Relaxed structures: I41md NbAs(101) on R-3m RbSmS2(10-14)

7 cells of NbAs(101) on 4 of RbSmS2(10-14), with [1-3-1] along [1-210]; the film is strained by +3.5% and −2.5% in the plane and −0.3% along its normal. The learned potential PET-MAD placed the film on the substrate, for up to three pairs of terminations. DFT then relaxed up to 6 Å on each side of the interface, with the rest of the substrate held and the rest of the film rigid, and the same atoms of each slab alone.

The interface (56 As, 56 Nb, 24 Rb, 48 S and 24 Sm atoms), relaxed in r2SCAN+rVV10:
208
Lattice="8.2766 0 0 0 18.0096 0 0 0 43.2" pbc="T T F"
S 0.002 2.267 6.533
S 4.141 2.267 6.533
Rb 2.074 8.538 6.513
Rb 6.212 8.538 6.513
S 0.002 11.272 6.533
S 4.141 11.272 6.533
Rb 2.074 17.543 6.513
Rb 6.212 17.543 6.513
S 0.002 5.889 6.949
S 4.14 5.889 6.949
S 0.002 14.894 6.949
S 4.14 14.894 6.949
Sm 2.068 3.978 6.954
Sm 6.206 3.978 6.954
Sm 2.068 12.982 6.954
Sm 6.206 12.982 6.954
S 2.07 4.085 9.581
S 6.208 4.085 9.581
S 2.07 13.09 9.581
S 6.208 13.09 9.581
Rb 0.001 1.409 9.688
Rb 4.139 1.409 9.688
Sm -0.001 5.984 9.697
Sm 4.138 5.984 9.697
Rb 0.001 10.414 9.688
Rb 4.139 10.414 9.688
Sm -0.001 14.988 9.697
Sm 4.138 14.988 9.697
S 2.069 7.82 9.914
S 6.207 7.82 9.914
S 2.069 16.825 9.914
S 6.207 16.825 9.914
S 0 5.892 12.465
S 4.138 5.892 12.465
S 0 14.896 12.465
S 4.138 14.896 12.465
Rb 2.069 3.299 12.679
Rb 6.207 3.299 12.679
Sm 2.069 7.802 12.679
Sm 6.207 7.802 12.679
Rb 2.069 12.304 12.679
Rb 6.207 12.304 12.679
Sm 2.069 16.807 12.679
Sm 6.207 16.807 12.679
S 0 0.707 12.892
S 4.138 0.707 12.892
S 0 9.712 12.892
S 4.138 9.712 12.892
S 2.069 7.793 15.503
S 6.207 7.793 15.503
S 2.069 16.798 15.503
S 6.207 16.798 15.503
Sm 0 0.699 15.716
Sm 4.138 0.699 15.716
Rb 0 5.201 15.716
Rb 4.138 5.201 15.716
Sm 0 9.704 15.716
Sm 4.138 9.704 15.716
Rb 0 14.206 15.716
Rb 4.138 14.206 15.716
S 2.069 2.609 15.93
S 6.207 2.609 15.93
S 2.069 11.614 15.93
S 6.207 11.614 15.93
S 4.093 0.649 18.532
S 8.246 0.675 18.535
S 0.007 9.665 18.501
S 4.114 9.651 18.488
Sm 6.134 2.598 18.717
Rb 2.045 7.078 18.694
Sm 2.088 11.583 18.749
Sm 6.181 11.573 18.66
Rb 2.029 16.093 18.713
Sm 2.039 2.595 18.829
Rb 6.16 7.054 18.755
Rb 6.224 16.061 18.851
S 8.274 13.457 18.973
S 4.064 4.501 19.079
S 8.233 4.5 19.115
S 4.141 13.526 19.162
S 6.162 11.176 21.34
S 6.042 2.361 21.43
S 2.127 11.459 21.502
S 2.014 2.539 21.64
Rb 8.169 8.721 21.661
Rb 4.023 8.874 21.68
Sm 8.136 12.992 21.734
Rb 4.216 17.866 21.723
Rb 8.255 17.875 21.789
Sm 7.934 4.171 21.905
S 5.96 6.353 21.915
Sm 4.146 4.284 22.05
Sm 4.34 13.036 22.009
S 6.533 15.128 22.133
S 0.186 6.239 23.792
S 1.255 14.161 23.75
As 3.43 6.745 24.268
As 8.092 1.782 24.443
As 6.877 11.998 24.427
As 4.503 14.586 24.44
As 2.213 17.26 24.391
As 5.753 4.114 24.464
As 1.084 9.48 24.513
Nb 6.094 6.693 24.806
Nb 7.176 14.568 24.832
Nb 2.398 1.789 25.043
Nb 1.245 11.982 25.021
Nb 3.544 9.294 25.143
Nb 0.031 4.204 25.179
Nb 4.684 17.078 25.177
Nb 3.543 4.642 25.804
Nb 1.207 7.208 25.81
Nb 7.129 9.832 25.819
Nb 4.718 12.391 25.807
Nb 2.301 14.992 25.83
Nb 0.026 17.606 25.826
Nb 5.901 2.014 25.879
As 5.241 8.321 26.777
As 6.393 16.109 26.824
As 3.905 0.737 26.893
As 1.633 3.281 26.937
As 7.479 5.874 26.907
As 2.804 11.017 26.875
As 0.374 13.564 26.868
As 5.032 3.681 27.721
As 2.687 6.248 27.713
As 0.339 8.831 27.717
As 6.209 11.394 27.708
As 3.842 13.985 27.707
As 1.484 16.561 27.728
As 7.402 1.107 27.756
Nb 2.969 8.776 28.23
Nb 0.546 11.355 28.241
Nb 4.115 16.507 28.242
Nb 1.716 1.057 28.276
Nb 7.637 3.63 28.272
Nb 5.279 6.19 28.271
Nb 6.448 13.916 28.251
Nb 5.147 1.473 29.088
Nb 2.8 4.054 29.103
Nb 0.434 6.626 29.087
Nb 6.342 9.176 29.055
Nb 3.971 11.768 29.078
Nb 1.602 14.342 29.074
Nb 7.515 16.898 29.077
As 3.246 0.051 30.177
As 0.882 2.624 30.177
As 6.793 5.196 30.177
As 4.429 7.769 30.177
As 2.064 10.342 30.177
As 7.976 12.915 30.177
As 5.611 15.488 30.177
As 6.663 0.482 31.003
As 4.298 3.055 31.003
As 1.933 5.627 31.003
As 7.845 8.2 31.003
As 5.481 10.773 31.003
As 3.116 13.346 31.003
As 0.751 15.919 31.003
Nb 0.991 0.426 31.56
Nb 6.903 2.998 31.56
Nb 4.538 5.571 31.56
Nb 2.173 8.144 31.56
Nb 8.085 10.717 31.56
Nb 5.72 13.29 31.56
Nb 3.356 15.863 31.56
Nb 4.424 0.853 32.398
Nb 2.059 3.426 32.398
Nb 7.971 5.999 32.398
Nb 5.606 8.571 32.398
Nb 3.242 11.144 32.398
Nb 0.877 13.717 32.398
Nb 6.789 16.29 32.398
As 0.109 2.009 33.435
As 6.021 4.581 33.435
As 3.656 7.154 33.435
As 1.291 9.727 33.435
As 7.203 12.3 33.435
As 4.838 14.873 33.435
As 2.474 17.445 33.435
As 3.578 2.406 34.382
As 1.213 4.979 34.382
As 7.125 7.551 34.382
As 4.76 10.124 34.382
As 2.395 12.697 34.382
As 0.031 15.27 34.382
As 5.942 17.843 34.382
Nb 6.194 2.428 34.887
Nb 3.829 5.001 34.887
Nb 1.464 7.574 34.887
Nb 7.376 10.146 34.887
Nb 5.011 12.719 34.887
Nb 2.647 15.292 34.887
Nb 0.282 17.865 34.887
Nb 3.602 0.087 35.563
Nb 1.237 2.659 35.563
Nb 7.149 5.232 35.563
Nb 4.784 7.805 35.563
Nb 2.42 10.378 35.563
Nb 0.055 12.951 35.563
Nb 5.967 15.524 35.563
As 7.651 1.647 36.874
As 5.287 4.22 36.874
As 2.922 6.792 36.874
As 0.557 9.365 36.874
As 6.469 11.938 36.874
As 4.104 14.511 36.874
As 1.74 17.084 36.874

The strained slab of I41md NbAs(101) alone (56 As and 56 Nb atoms), relaxed in r2SCAN+rVV10:
112
Lattice="8.2766 0 0 0 18.0096 0 0 0 25.6" pbc="T T F"
As 8.05 1.655 6.577
As 5.685 4.228 6.577
As 3.321 6.801 6.577
As 0.956 9.374 6.578
As 6.868 11.946 6.577
As 4.503 14.519 6.577
As 2.138 17.092 6.577
Nb 2.279 1.579 7.23
Nb 8.191 4.152 7.231
Nb 5.826 6.725 7.23
Nb 3.462 9.297 7.231
Nb 1.097 11.87 7.23
Nb 7.008 14.442 7.231
Nb 4.644 17.015 7.23
Nb 5.864 2.067 7.976
Nb 3.5 4.639 7.976
Nb 1.135 7.212 7.976
Nb 7.047 9.785 7.976
Nb 4.682 12.358 7.976
Nb 2.317 14.931 7.976
Nb 8.229 17.504 7.976
As 3.909 0.666 9.015
As 1.544 3.239 9.015
As 7.456 5.812 9.015
As 5.091 8.385 9.015
As 2.727 10.957 9.015
As 0.362 13.53 9.015
As 6.274 16.103 9.015
As 7.333 1.063 9.879
As 4.968 3.636 9.879
As 2.603 6.209 9.879
As 0.239 8.781 9.879
As 6.151 11.354 9.879
As 3.786 13.927 9.879
As 1.421 16.5 9.88
Nb 1.666 1.012 10.392
Nb 7.577 3.584 10.392
Nb 5.213 6.157 10.392
Nb 2.848 8.73 10.392
Nb 0.483 11.303 10.392
Nb 6.395 13.876 10.392
Nb 4.03 16.448 10.392
Nb 5.076 1.421 11.229
Nb 2.712 3.994 11.229
Nb 0.347 6.566 11.229
Nb 6.259 9.139 11.229
Nb 3.894 11.712 11.229
Nb 1.529 14.285 11.229
Nb 7.441 16.858 11.229
As 0.804 2.57 12.325
As 6.715 5.142 12.325
As 4.351 7.715 12.325
As 1.986 10.288 12.325
As 7.898 12.861 12.325
As 5.533 15.434 12.325
As 3.168 18.007 12.325
As 6.585 0.428 13.152
As 4.22 3.001 13.152
As 1.855 5.573 13.152
As 7.767 8.146 13.152
As 5.403 10.719 13.152
As 3.038 13.292 13.152
As 0.673 15.865 13.152
Nb 0.913 0.372 13.709
Nb 6.825 2.945 13.709
Nb 4.46 5.517 13.709
Nb 2.095 8.09 13.709
Nb 8.007 10.663 13.709
Nb 5.642 13.236 13.709
Nb 3.278 15.809 13.709
Nb 4.346 0.799 14.547
Nb 1.982 3.372 14.547
Nb 7.893 5.945 14.547
Nb 5.529 8.517 14.547
Nb 3.164 11.09 14.547
Nb 0.799 13.663 14.547
Nb 6.711 16.236 14.547
As 0.031 1.954 15.584
As 5.943 4.527 15.584
As 3.578 7.1 15.584
As 1.213 9.673 15.584
As 7.125 12.246 15.584
As 4.76 14.819 15.584
As 2.396 17.391 15.584
As 3.5 2.352 16.531
As 1.135 4.925 16.531
As 7.047 7.497 16.531
As 4.682 10.07 16.531
As 2.317 12.643 16.531
As 8.229 15.216 16.531
As 5.864 17.789 16.531
Nb 6.116 2.374 17.036
Nb 3.751 4.947 17.036
Nb 1.386 7.52 17.036
Nb 7.298 10.092 17.036
Nb 4.934 12.665 17.036
Nb 2.569 15.238 17.036
Nb 0.204 17.811 17.036
Nb 3.524 0.033 17.712
Nb 1.159 2.606 17.712
Nb 7.071 5.178 17.712
Nb 4.707 7.751 17.712
Nb 2.342 10.324 17.712
Nb 8.254 12.897 17.712
Nb 5.889 15.47 17.712
As 7.574 1.593 19.023
As 5.209 4.166 19.023
As 2.844 6.738 19.023
As 0.479 9.311 19.023
As 6.391 11.884 19.023
As 4.026 14.457 19.023
As 1.662 17.03 19.023

The interface (56 As, 56 Nb, 24 Rb, 48 S and 24 Sm atoms), relaxed in r2SCAN+rVV10:
208
Lattice="8.2766 0 0 0 18.0096 0 0 0 43.2" pbc="T T F"
S 0.002 2.267 6.737
S 4.141 2.267 6.737
Rb 2.074 8.538 6.716
Rb 6.212 8.538 6.716
S 0.002 11.272 6.737
S 4.141 11.272 6.737
Rb 2.074 17.543 6.716
Rb 6.212 17.543 6.716
Sm 2.068 3.978 7.158
Sm 6.206 3.978 7.158
S 0.002 5.889 7.153
S 4.14 5.889 7.153
Sm 2.068 12.982 7.158
Sm 6.206 12.982 7.158
S 0.002 14.894 7.153
S 4.14 14.894 7.153
S 2.07 4.085 9.785
S 6.208 4.085 9.785
S 2.07 13.09 9.785
S 6.208 13.09 9.785
Rb 0.001 1.409 9.892
Rb 4.139 1.409 9.892
Sm -0.001 5.984 9.901
Sm 4.138 5.984 9.901
Rb 0.001 10.414 9.892
Rb 4.139 10.414 9.892
Sm -0.001 14.988 9.901
Sm 4.138 14.988 9.901
S 2.069 7.82 10.118
S 6.207 7.82 10.118
S 2.069 16.825 10.118
S 6.207 16.825 10.118
S 0 5.892 12.669
S 4.138 5.892 12.669
S 0 14.896 12.669
S 4.138 14.896 12.669
Rb 2.069 3.299 12.882
Rb 6.207 3.299 12.882
Sm 2.069 7.802 12.882
Sm 6.207 7.802 12.882
Rb 2.069 12.304 12.882
Rb 6.207 12.304 12.882
Sm 2.069 16.807 12.882
Sm 6.207 16.807 12.882
S 0 0.707 13.096
S 4.138 0.707 13.096
S 0 9.712 13.096
S 4.138 9.712 13.096
S 2.069 7.793 15.706
S 6.207 7.793 15.706
S 2.069 16.798 15.706
S 6.207 16.798 15.706
Sm 0 0.699 15.92
Sm 4.138 0.699 15.92
Rb 0 5.201 15.92
Rb 4.138 5.201 15.92
Sm 0 9.704 15.92
Sm 4.138 9.704 15.92
Rb 0 14.206 15.92
Rb 4.138 14.206 15.92
S 2.069 2.609 16.133
S 6.207 2.609 16.133
S 2.069 11.614 16.133
S 6.207 11.614 16.133
S 4.126 0.671 18.697
S 4.162 9.674 18.713
S 8.259 0.659 18.757
S 0.011 9.675 18.755
Sm 6.192 2.574 18.913
Rb 6.232 7.066 18.948
Sm 6.233 11.577 18.901
Sm 2.043 2.567 18.977
Rb 2.031 7.102 19.031
Sm 2.093 11.569 18.96
Rb 2.081 16.128 18.974
Rb 6.209 16.1 18.974
S 0.052 13.522 19.106
S 4.094 4.518 19.213
S 8.269 4.468 19.194
S 4.152 13.503 19.227
S 2.055 2.538 21.75
S 6.079 2.465 21.65
S 2.116 11.566 21.717
S 6.305 11.552 21.665
Sm 8.27 13.444 21.85
Rb 4.04 17.946 21.817
Rb 4.27 9.033 21.864
Sm 8.14 4.288 21.99
Sm 4.199 4.392 21.969
Sm 4.256 13.349 22.001
S 6.214 6.24 22.071
Rb 8.146 0.021 22.228
S 6.242 15.256 22.184
Rb 0.032 8.989 22.319
S 1.981 6.16 22.502
S 2.24 15.334 22.451
As 5.262 0.3 24.732
As 7.588 2.817 24.688
As 1.623 5.528 24.693
As 0.43 13.072 24.748
As 2.683 15.725 24.69
As 3.998 7.937 24.83
As 6.287 10.508 24.763
As 3.828 12.696 25.317
As 5.005 4.977 25.39
As 2.658 2.401 25.495
As 7.362 7.562 25.492
As 1.437 10.15 25.472
As 6.183 15.268 25.547
As 0.303 17.831 25.564
Nb 7.599 5.039 26.023
Nb 2.944 17.947 26.034
Nb 5.297 2.484 26.083
Nb 1.702 7.699 26.113
Nb 4.04 10.21 26.123
Nb 6.441 12.738 26.078
Nb 0.48 15.318 26.095
Nb 2.803 4.587 26.825
Nb 3.955 14.866 26.797
Nb 0.417 2.036 26.854
Nb 5.179 7.165 26.876
Nb 7.5 9.744 26.872
Nb 1.601 12.326 26.858
Nb 6.326 17.467 26.871
As 4.43 0.888 27.983
As 6.795 3.459 27.973
As 0.873 6.014 27.957
As 3.258 8.604 28.004
As 5.594 11.175 27.994
As 7.954 13.717 27.991
As 2.07 16.314 27.958
As 7.835 0.455 28.821
As 1.926 3.028 28.801
As 4.284 5.594 28.798
As 6.654 8.174 28.832
As 0.743 10.75 28.814
As 3.105 13.321 28.787
As 5.452 15.891 28.802
Nb 4.535 3.092 29.348
Nb 8.088 15.945 29.346
Nb 2.18 0.509 29.35
Nb 6.903 5.654 29.351
Nb 0.996 8.223 29.35
Nb 3.356 10.809 29.367
Nb 5.703 13.387 29.356
Nb 5.589 0.09 30.188
Nb 7.954 2.663 30.188
Nb 2.042 5.236 30.188
Nb 4.407 7.809 30.188
Nb 6.772 10.382 30.188
Nb 0.86 12.954 30.188
Nb 3.225 15.527 30.188
As 3.681 1.521 31.282
As 6.046 4.094 31.282
As 0.134 6.667 31.282
As 2.499 9.239 31.282
As 4.864 11.812 31.282
As 7.228 14.385 31.282
As 1.316 16.958 31.282
As 7.045 1.146 32.115
As 1.133 3.719 32.115
As 3.498 6.292 32.115
As 5.863 8.865 32.115
As 8.228 11.438 32.115
As 2.316 14.011 32.115
As 4.681 16.583 32.115
Nb 1.391 1.187 32.581
Nb 3.756 3.76 32.581
Nb 6.12 6.332 32.581
Nb 0.208 8.905 32.581
Nb 2.573 11.478 32.581
Nb 4.938 14.051 32.581
Nb 7.303 16.624 32.581
Nb 4.834 0.736 33.545
Nb 7.199 3.309 33.545
Nb 1.287 5.882 33.545
Nb 3.652 8.455 33.545
Nb 6.016 11.028 33.545
Nb 0.105 13.6 33.545
Nb 2.469 16.173 33.545
As 2.866 2.198 34.421
As 5.231 4.771 34.421
As 7.595 7.344 34.421
As 1.684 9.917 34.421
As 4.048 12.49 34.421
As 6.413 15.062 34.421
As 0.501 17.635 34.421
As 6.335 1.761 35.603
As 0.423 4.334 35.603
As 2.788 6.907 35.603
As 5.152 9.479 35.603
As 7.517 12.052 35.603
As 1.605 14.625 35.603
As 3.97 17.198 35.603
Nb 0.793 1.708 35.896
Nb 3.158 4.28 35.896
Nb 5.522 6.853 35.896
Nb 7.887 9.426 35.896
Nb 1.975 11.999 35.896
Nb 4.34 14.572 35.896
Nb 6.705 17.145 35.896
Nb 3.821 1.653 36.611
Nb 6.186 4.226 36.611
Nb 0.274 6.799 36.611
Nb 2.639 9.372 36.611
Nb 5.003 11.944 36.611
Nb 7.368 14.517 36.611
Nb 1.456 17.09 36.611

The strained slab of I41md NbAs(101) alone (56 As and 56 Nb atoms), relaxed in r2SCAN+rVV10:
112
Lattice="8.2766 0 0 0 18.0096 0 0 0 25.6" pbc="T T F"
As 5.211 0.17 6.867
As 7.576 2.743 6.867
As 1.664 5.316 6.867
As 4.029 7.889 6.867
As 6.393 10.461 6.867
As 0.481 13.034 6.867
As 2.846 15.607 6.867
As 2.67 2.357 7.671
As 5.035 4.929 7.671
As 7.4 7.502 7.671
As 1.488 10.075 7.67
As 3.853 12.648 7.671
As 6.217 15.221 7.671
As 0.306 17.793 7.671
Nb 5.311 2.419 8.202
Nb 7.676 4.992 8.202
Nb 1.764 7.564 8.202
Nb 4.129 10.137 8.202
Nb 6.494 12.71 8.202
Nb 0.582 15.283 8.202
Nb 2.947 17.855 8.202
Nb 0.433 1.987 9.003
Nb 2.798 4.559 9.003
Nb 5.163 7.132 9.003
Nb 7.527 9.705 9.003
Nb 1.615 12.278 9.003
Nb 3.98 14.851 9.003
Nb 6.345 17.423 9.003
As 4.438 0.847 10.136
As 6.803 3.42 10.136
As 0.891 5.992 10.136
As 3.256 8.565 10.136
As 5.62 11.138 10.136
As 7.985 13.711 10.136
As 2.073 16.284 10.136
As 7.842 0.424 10.978
As 1.93 2.997 10.978
As 4.295 5.569 10.978
As 6.66 8.142 10.978
As 0.748 10.715 10.978
As 3.113 13.288 10.978
As 5.477 15.861 10.978
Nb 2.183 0.479 11.525
Nb 4.548 3.052 11.525
Nb 6.912 5.625 11.525
Nb 1 8.197 11.525
Nb 3.365 10.77 11.525
Nb 5.73 13.343 11.525
Nb 8.095 15.916 11.525
Nb 5.605 0.054 12.355
Nb 7.97 2.627 12.355
Nb 2.058 5.2 12.355
Nb 4.423 7.773 12.355
Nb 6.787 10.345 12.355
Nb 0.875 12.918 12.355
Nb 3.24 15.491 12.355
As 3.697 1.485 13.449
As 6.061 4.058 13.449
As 0.15 6.63 13.449
As 2.514 9.203 13.449
As 4.879 11.776 13.449
As 7.244 14.349 13.449
As 1.332 16.922 13.449
As 7.061 1.11 14.282
As 1.149 3.683 14.282
As 3.514 6.256 14.282
As 5.878 8.829 14.282
As 8.243 11.402 14.282
As 2.331 13.974 14.282
As 4.696 16.547 14.282
Nb 1.407 1.151 14.749
Nb 3.771 3.724 14.749
Nb 6.136 6.296 14.749
Nb 0.224 8.869 14.749
Nb 2.589 11.442 14.749
Nb 4.954 14.015 14.749
Nb 7.318 16.587 14.749
Nb 4.85 0.7 15.713
Nb 7.214 3.273 15.713
Nb 1.303 5.846 15.713
Nb 3.667 8.419 15.713
Nb 6.032 10.991 15.713
Nb 0.12 13.564 15.713
Nb 2.485 16.137 15.713
As 2.882 2.162 16.588
As 5.246 4.735 16.588
As 7.611 7.308 16.588
As 1.699 9.881 16.588
As 4.064 12.453 16.588
As 6.429 15.026 16.588
As 0.517 17.599 16.588
As 6.351 1.725 17.77
As 0.439 4.298 17.77
As 2.803 6.87 17.77
As 5.168 9.443 17.77
As 7.533 12.016 17.77
As 1.621 14.589 17.77
As 3.986 17.162 17.77
Nb 0.808 1.671 18.063
Nb 3.173 4.244 18.063
Nb 5.538 6.817 18.063
Nb 7.903 9.39 18.063
Nb 1.991 11.963 18.063
Nb 4.356 14.536 18.063
Nb 6.72 17.108 18.063
Nb 3.837 1.617 18.779
Nb 6.201 4.19 18.779
Nb 0.289 6.763 18.779
Nb 2.654 9.335 18.779
Nb 5.019 11.908 18.779
Nb 7.384 14.481 18.779
Nb 1.472 17.054 18.779
